Relaxed surfaces of Ta3O8 (Pmma)

Miller indices refer to the conventional cell with roughly a = 17.0 Å, b = 3.9 Å, c = 9.1 Å. A slab's termination, or an adsorbate's site, needn't be the most stable one. Unless it was free, the lattice is the bulk crystal's, which may come from another functional.

A (401) slab (96 O and 36 Ta atoms, net moment 7.4 μB), relaxed in r2SCAN with the first 48 atoms held:
132
Lattice="3.8857 0 0 0 39.857 0 0 0 26.1091" pbc="T T F"
O 0 10.197 11.007
O 0 33.459 11.025
O 0 7.461 11.267
O 0 30.722 11.285
Ta 0 3.527 11.436
O 0 21.975 11.448
O 1.943 3.634 11.453
O 0 14.14 11.451
Ta 0 12.063 11.877
O 1.943 12.111 11.9
O 0 1.736 12.113
O 0 36.032 12.367
O 0 28.558 12.469
Ta 0 8.828 12.607
O 0 16.822 12.56
O 1.943 8.918 12.66
Ta 0 18.727 12.747
O 0 38.422 12.683
O 1.943 18.825 12.782
O 1.943 26.414 12.783
Ta 0 34.038 12.831
Ta 0 26.496 12.854
O 1.943 34.111 12.866
O 0 4.623 13.055
O 0 24.552 13.055
O 1.943 14.992 13.243
Ta 0 15.066 13.278
Ta 0 22.607 13.255
O 1.943 22.689 13.326
O 1.943 30.278 13.328
O 1.943 0.328 13.449
O 0 10.681 13.426
Ta 0 30.376 13.363
Ta 0 0.418 13.502
O 0 32.281 13.549
O 0 20.546 13.641
O 0 13.071 13.742
O 0 7.51 13.996
Ta 0 37.041 14.232
O 1.943 36.992 14.209
O 1.943 5.612 14.656
Ta 0 5.719 14.673
O 0 27.128 14.661
O 0 34.964 14.658
O 0 1.785 14.842
O 0 18.381 14.824
O 0 15.645 15.084
O 0 38.906 15.102
O 0 0.539 7.006
O 1.943 35.463 7.218
O 0 5.912 7.639
O 0 13.946 7.642
O 1.943 3.816 7.764
Ta 0 35.228 7.77
Ta 0 4.175 8.155
O 0 33.503 8.201
O 0 23.788 8.406
O 0 27.884 8.514
O 1.943 0.668 8.637
O 1.943 18.335 8.634
O 0 20.334 8.616
O 1.943 25.813 8.629
O 0 8.742 8.651
O 1.943 10.727 8.694
Ta 0 0.708 8.894
O 0 30.312 8.92
Ta 0 26.16 8.967
Ta 0 10.585 9.132
Ta 0 18.361 9.089
O 1.943 14.435 9.305
O 0 36.116 9.321
O 1.943 6.861 9.376
Ta 0 7.014 9.416
O 0 16.468 9.361
O 1.943 22.169 9.394
O 0 2.527 9.491
Ta 0 14.538 9.462
O 1.943 32.168 9.545
Ta 0 21.918 9.568
O 0 24.075 9.724
Ta 0 32.039 9.706
O 0 12.378 9.847
O 0 4.916 9.91
O 0 39.09 10.032
Ta 0 28.956 10.33
O 1.943 28.739 10.394
O 0 18.933 10.815
O 0 26.66 10.76
O 1.943 37.293 10.794
Ta 0 37.386 10.954
Ta 0 11.717 15.156
O 1.943 11.81 15.315
O 0 22.443 15.35
O 0 30.17 15.294
O 1.943 20.364 15.715
Ta 0 20.147 15.779
O 0 10.013 16.077
O 0 4.33 16.199
O 0 36.725 16.262
Ta 0 17.064 16.404
O 0 25.028 16.385
Ta 0 27.185 16.541
O 0 6.719 16.618
O 1.943 16.935 16.564
Ta 0 34.565 16.647
Ta 0 2.233 16.694
O 1.943 2.385 16.734
O 1.943 26.934 16.715
O 0 32.635 16.748
O 0 12.987 16.788
O 1.943 34.668 16.804
Ta 0 30.742 17.02
Ta 0 38.519 16.977
Ta 0 22.943 17.142
Ta 0 8.538 17.216
O 0 18.791 17.189
O 1.943 38.376 17.415
O 0 0.504 17.458
O 1.943 8.578 17.472
O 1.943 23.29 17.48
O 0 28.769 17.494
O 1.943 30.768 17.475
O 0 21.219 17.595
O 0 25.315 17.703
O 0 15.6 17.908
Ta 0 5.072 17.954
O 1.943 5.431 18.345
Ta 0 13.875 18.339
O 0 3.335 18.47
O 0 35.158 18.467
O 1.943 13.641 18.891
O 0 8.707 19.104

A (102) slab (96 O and 36 Ta atoms, net moment 11.5 μB), relaxed in r2SCAN with the first 65 atoms held:
132
Lattice="3.8857 0 0 0 34.8843 0 0 0 29.6942" pbc="T T F"
O 1.943 9.749 11.811
O 0 7.66 11.894
Ta 0 9.766 11.914
O 0 11.677 12.031
O 0 26.519 12.296
O 1.943 28.495 12.273
Ta 0 1.167 12.369
O 0 17.821 12.383
Ta 0 28.55 12.366
O 1.943 1.203 12.466
O 0 20.949 12.666
O 1.943 5.81 12.867
Ta 0 5.846 12.964
Ta 0 13.347 12.967
O 0 15.379 13.037
O 0 24.076 12.95
O 1.943 13.403 13.06
O 0 30.22 13.302
Ta 0 32.131 13.419
O 0 34.237 13.439
O 1.943 32.149 13.522
O 0 9.618 13.823
O 1.943 22.354 13.919
O 0 4.25 14.021
Ta 0 22.353 14.027
O 1.943 16.996 14.188
O 1.943 25.724 14.215
O 0 1.651 14.336
Ta 0 17.017 14.267
Ta 0 25.738 14.267
O 0 27.812 14.329
O 0 6.928 14.544
O 0 12.812 14.847
O 0 18.695 15.151
Ta 0 8.607 15.428
O 0 23.973 15.358
O 0 32.696 15.365
Ta 0 34.77 15.427
O 1.943 8.628 15.506
O 1.943 34.784 15.479
Ta 0 3.271 15.667
O 0 21.374 15.673
O 1.943 3.27 15.775
O 0 16.005 15.872
O 1.943 28.36 16.172
O 0 26.271 16.255
Ta 0 28.377 16.275
O 0 30.288 16.392
O 1.943 12.221 16.634
O 0 1.547 16.744
O 0 10.245 16.657
Ta 0 12.276 16.727
Ta 0 19.778 16.73
O 1.943 19.814 16.827
O 0 4.675 17.028
O 1.943 24.421 17.228
O 0 7.803 17.312
Ta 0 24.457 17.326
Ta 0 31.958 17.328
O 1.943 32.014 17.421
O 0 33.99 17.398
O 0 13.947 17.664
Ta 0 15.858 17.78
O 0 17.964 17.8
O 1.943 15.875 17.883
O 1.943 26.025 7.248
O 0 24.054 7.553
O 0 27.996 7.588
Ta 0 26.03 7.709
O 1.943 22.149 8.173
O 1.943 29.689 8.382
Ta 0 22.379 8.582
O 0 5.651 8.658
Ta 0 29.601 8.705
O 0 31.532 8.723
O 1.943 3.677 9.314
O 0 20.612 9.486
O 0 26.026 9.512
O 1.943 33.36 9.49
Ta 0 4.019 9.7
O 1.943 7.225 9.687
O 0 9.14 9.939
Ta 0 33.153 9.906
Ta 0 7.234 9.964
O 0 17.832 9.966
O 0 23.202 10.184
O 0 29.062 10.461
O 0 34.852 10.8
O 0 14.238 10.876
O 1.943 16.022 10.908
O 0 5.35 11.02
Ta 0 19.469 10.991
Ta 0 16.282 11.142
O 1.943 24.885 11.066
O 0 2.715 11.163
Ta 0 24.914 11.165
O 1.943 19.608 11.27
O 0 32.223 11.455
O 0 28.265 18.238
O 1.943 6.016 18.425
O 0 22.885 18.448
Ta 0 0.709 18.53
O 1.943 0.741 18.628
Ta 0 9.34 18.554
Ta 0 6.152 18.704
O 0 20.2 18.689
O 1.943 9.601 18.785
O 0 11.384 18.819
O 0 25.641 18.893
O 0 31.443 19.232
O 0 2.42 19.512
O 0 7.79 19.728
O 0 16.47 19.725
Ta 0 18.404 19.708
Ta 0 27.338 19.792
Ta 0 21.793 20.015
O 1.943 18.44 20.068
O 0 5.009 20.209
O 1.943 27.145 20.19
O 0 34.481 20.181
O 1.943 21.721 20.276
O 0 28.971 20.961
Ta 0 30.9 20.986
Ta 0 3.242 21.115
O 0 19.92 21.139
O 1.943 30.815 21.31
O 0 23.064 21.439
O 1.943 3.473 21.522
Ta 0 34.473 21.984
O 0 1.567 22.14
O 0 32.509 22.101
O 1.943 34.479 22.443
